Relaxed crystal structures

BiSnCl5 (P63/m), relaxed in r2SCAN+rVV10:
{"group": "P6_3/m", "cell": {"a": 6.455, "c": 10.337}, "sites": [["Bi", "2c", "1/3", "2/3", 0.25], ["Sn", "2b", 0, 0, 0], ["Cl", "4f", "1/3", "2/3", 0.5024], ["Cl", "6h", 0.3094, 0.0672, 0.25]]}

BiSnCl5 (P21/c), relaxed in r2SCAN+rVV10:
{"group": "P2_1/n", "cell": {"a": 15.659, "b": 6.371, "c": 7.447, "beta": 98.32}, "sites": [["Bi", "4e", 0.1198, 0.2797, 0.0626], ["Sn", "4e", 0.8821, 0.2453, 0.453], ["Cl", "4e", 0.0916, 0.1282, 0.4135], ["Cl", "4e", 0.9021, 0.0849, 0.0806], ["Cl", "4e", 0.2166, 0.628, 0.2962], ["Cl", "4e", 0.7793, 0.5956, 0.1761], ["Cl", "4e", -0.0012, 0.5847, 0.2205]]}

BiSnCl5 (Pca21), relaxed in r2SCAN+rVV10:
{"group": "Pca2_1", "cell": {"a": 18.629, "b": 5.766, "c": 6.904}, "sites": [["Bi", "4a", 0.1773, 0.316, 0.25], ["Sn", "4a", 0.0638, 0.8381, 0.8645], ["Cl", "4a", 0.2137, 0.5507, 0.5883], ["Cl", "4a", 0.0635, 0.2247, 0.518], ["Cl", "4a", 0.0498, 0.2546, 1.0079], ["Cl", "4a", 0.1125, 0.7524, 0.2217], ["Cl", "4a", 0.2809, 1.0544, 0.4112]]}

SrBiCl5 (Pca21), no spin, relaxed in r2SCAN+rVV10:
{"group": "Pca2_1", "cell": {"a": 18.714, "b": 5.505, "c": 6.814}, "sites": [["Bi", "4a", 0.1717, 0.3084, 0.25], ["Sr", "4a", 0.0734, 0.7788, 0.7874], ["Cl", "4a", 0.2102, 0.5603, 0.5962], ["Cl", "4a", 0.0645, 0.222, 0.5175], ["Cl", "4a", 0.0483, 0.2764, 1.0004], ["Cl", "4a", 0.1154, 0.7623, 0.2162], ["Cl", "4a", 0.287, 1.0593, 0.3957]]}

BiSnCl5 (P21), relaxed in r2SCAN+rVV10:
{"group": "P2_1", "cell": {"a": 8.25, "b": 4.011, "c": 11.827, "beta": 110.24}, "sites": [["Bi", "2a", 0.6952, 0.27, 0.9144], ["Sn", "2a", 0.7865, 0.1803, 0.5317], ["Cl", "2a", 0.7637, 0.6787, 0.7668], ["Cl", "2a", 0.8827, 0.6804, 0.0755], ["Cl", "2a", 0.4347, 0.6836, 0.8755], ["Cl", "2a", 0.5924, 0.6777, 0.3942], ["Cl", "2a", 0.0641, 0.6769, 0.6273]]}

BiSnCl5 (Cc), relaxed in r2SCAN+rVV10:
{"group": "Cc", "cell": {"a": 15.791, "b": 6.397, "c": 7.274, "beta": 98.25}, "sites": [["Bi", "4a", 0.115, 0.2689, 0.06], ["Sn", "4a", 0.8788, 0.2571, 0.4422], ["Cl", "4a", 0.0858, 0.1026, 0.419], ["Cl", "4a", 0.9012, 0.1133, 0.0781], ["Cl", "4a", 0.21, 0.6003, 0.3091], ["Cl", "4a", 0.7687, 0.613, 0.191], ["Cl", "4a", 0.0009, 0.5796, 0.2562]]}

BiSnCl5 (C2), relaxed in r2SCAN+rVV10:
{"group": "C2", "cell": {"a": 15.529, "b": 6.447, "c": 7.373, "beta": 98.2}, "sites": [["Bi", "4c", 0.1156, 0.28, 0.8109], ["Sn", "4c", 0.1196, 0.7575, 0.3], ["Cl", "4c", 0.0937, 0.1345, 0.1615], ["Cl", "4c", 0.0935, 0.9186, 0.6783], ["Cl", "4c", 0.2206, 0.6361, 0.0505], ["Cl", "4c", 0.2174, 0.4119, 0.5693], ["Cl", "2a", 0, 0.5897, 0], ["Cl", "2b", 0, 0.4206, 0.5]]}

BiSnCl5 (P-1), relaxed in r2SCAN+rVV10:
{"group": "P-1", "cell": {"a": 6.247, "b": 8.276, "c": 8.102, "alpha": 104.24, "beta": 70.93, "gamma": 76.41}, "sites": [["Bi", "2i", 0.1289, 0.2355, 0.0253], ["Sn", "2i", 0.1576, 0.2299, 0.5212], ["Cl", "2i", -0.0084, 0.0062, 0.2173], ["Cl", "2i", 0.4634, 0.1988, 0.1783], ["Cl", "2i", 0.4796, 0.1829, 0.6817], ["Cl", "2i", 0.8107, 0.4446, 0.3943], ["Cl", "2i", 0.8047, 0.4353, 0.9224]]}

BiSnCl5 (P21/c), relaxed in r2SCAN+rVV10:
{"group": "P2_1/n", "cell": {"a": 7.13, "b": 13.209, "c": 8.555, "beta": 89.33}, "sites": [["Bi", "4e", 0.1021, 0.0558, 0.2767], ["Sn", "4e", 0.0361, 0.3349, 0.4347], ["Cl", "4e", 0.8308, 0.2077, 0.2811], ["Cl", "4e", 1.1197, 0.1006, 0.5739], ["Cl", "4e", -0.1735, 0.2891, 0.7611], ["Cl", "4e", 0.4043, -0.0598, 0.3263], ["Cl", "4e", 0.7729, -0.0406, 0.0471]]}

BiSnCl5 (P-1), relaxed in r2SCAN+rVV10:
{"group": "P-1", "cell": {"a": 8.461, "b": 6.34, "c": 7.467, "alpha": 91.48, "beta": 98.4, "gamma": 67.44}, "sites": [["Bi", "2i", 0.2385, 0.1537, 0.0641], ["Sn", "2i", 0.2358, 0.6298, 0.5435], ["Cl", "2i", 0.1926, 0.0266, 0.4116], ["Cl", "2i", 0.1876, 0.8102, 0.9207], ["Cl", "2i", 0.4388, 0.3942, 0.3039], ["Cl", "2i", 0.4355, 0.173, 0.8167], ["Cl", "2i", 0.9986, 0.5868, 0.2232]]}

BiSnCl5 (P21), relaxed in r2SCAN+rVV10:
{"group": "P2_1", "cell": {"a": 8.156, "b": 8.431, "c": 6.175, "beta": 112.38}, "sites": [["Bi", "2a", 0.9418, 0.675, -0.0109], ["Sn", "2a", 0.5323, 0.3544, 0.9872], ["Cl", "2a", 0.7591, 0.1055, 0.1006], ["Cl", "2a", 0.1495, 0.8792, 0.2893], ["Cl", "2a", -0.0693, 0.9529, 0.6992], ["Cl", "2a", 0.4447, 0.2477, 0.3082], ["Cl", "2a", 0.2654, 0.1841, 0.7279]]}

BiSnCl5 (P21/c), relaxed in r2SCAN+rVV10:
{"group": "P2_1/n", "cell": {"a": 5.731, "b": 18.819, "c": 6.886, "beta": 93.4}, "sites": [["Bi", "4e", 0.0239, 0.0717, 0.2609], ["Sn", "4e", 0.5098, 0.1904, 0.8749], ["Cl", "4e", 0.256, 0.0315, 0.5952], ["Cl", "4e", 0.7543, 0.0349, 0.9001], ["Cl", "4e", 0.9503, 0.1862, 0.5294], ["Cl", "4e", 0.9421, 0.2022, 0.0191], ["Cl", "4e", 0.4529, 0.1366, 0.231]]}

BiSnCl5 (P21/c), relaxed in r2SCAN+rVV10:
{"group": "P2_1/n", "cell": {"a": 8.062, "b": 8.365, "c": 11.551, "beta": 109.56}, "sites": [["Bi", "4e", 0.7912, 0.1664, 0.061], ["Sn", "4e", 0.7995, 0.6732, 0.0717], ["Cl", "4e", 0.7366, 0.3671, 0.2409], ["Cl", "4e", 0.6051, 0.3687, 0.9104], ["Cl", "4e", 0.6032, 0.8874, 0.9216], ["Cl", "4e", 0.0634, 0.3572, 0.1233], ["Cl", "4e", 0.0688, 0.8843, 0.1251]]}

BiSnCl5 (P21/c), relaxed in r2SCAN:
{"group": "P2_1/n", "cell": {"a": 7.279, "b": 13.47, "c": 8.742, "beta": 87.87}, "sites": [["Bi", "4e", 0.1099, 0.0607, 0.2837], ["Sn", "4e", 0.0301, 0.34, 0.436], ["Cl", "4e", 0.8438, 0.2113, 0.2854], ["Cl", "4e", 0.1209, 0.098, 0.5737], ["Cl", "4e", 0.8329, 0.2921, 0.7618], ["Cl", "4e", 0.3987, 0.9404, 0.322], ["Cl", "4e", 0.7681, 0.9562, 0.0426]]}

BiSnCl5 (P21/c), relaxed in r2SCAN+rVV10:
{"group": "P2_1/c", "cell": {"a": 8.234, "b": 10.617, "c": 11.168, "beta": 124.87}, "sites": [["Bi", "4e", 0.0418, 0.025, 0.2133], ["Sn", "4e", 0.4938, 0.2263, 0.9656], ["Cl", "4e", -0.2428, 0.1383, -0.0711], ["Cl", "4e", 0.0118, 0.2317, 0.3156], ["Cl", "4e", 0.7045, 0.9815, 0.1924], ["Cl", "4e", 0.7263, 1.0348, 0.5192], ["Cl", "4e", 0.3266, 0.1681, 0.2116]]}

BiSnCl5 (P-1), relaxed in r2SCAN+rVV10:
{"group": "P-1", "cell": {"a": 6.606, "b": 7.703, "c": 8.35, "alpha": 65.02, "beta": 71.73, "gamma": 87.27}, "sites": [["Bi", "2i", 0.1881, 0.0096, 0.2206], ["Sn", "2i", 0.3012, 0.5722, 0.7386], ["Cl", "2i", 0.1159, 0.3792, 0.1765], ["Cl", "2i", 0.1399, 0.2197, 0.8485], ["Cl", "2i", 0.244, 0.0218, 0.5233], ["Cl", "2i", 0.2784, 0.6266, 0.4141], ["Cl", "2i", 0.4235, 0.8284, 0.9452]]}

BiSnCl5 (P-1), relaxed in r2SCAN:
{"group": "P-1", "cell": {"a": 6.798, "b": 7.847, "c": 8.507, "alpha": 64.3, "beta": 71.49, "gamma": 86.32}, "sites": [["Bi", "2i", 0.1934, 0.0195, 0.2253], ["Sn", "2i", 0.2942, 0.5606, 0.7385], ["Cl", "2i", 0.1121, 0.3789, 0.1789], ["Cl", "2i", 0.1376, 0.2195, 0.8533], ["Cl", "2i", 0.2411, 0.0194, 0.5227], ["Cl", "2i", 0.2834, 0.6308, 0.413], ["Cl", "2i", 0.4341, 0.8292, 0.9404]]}
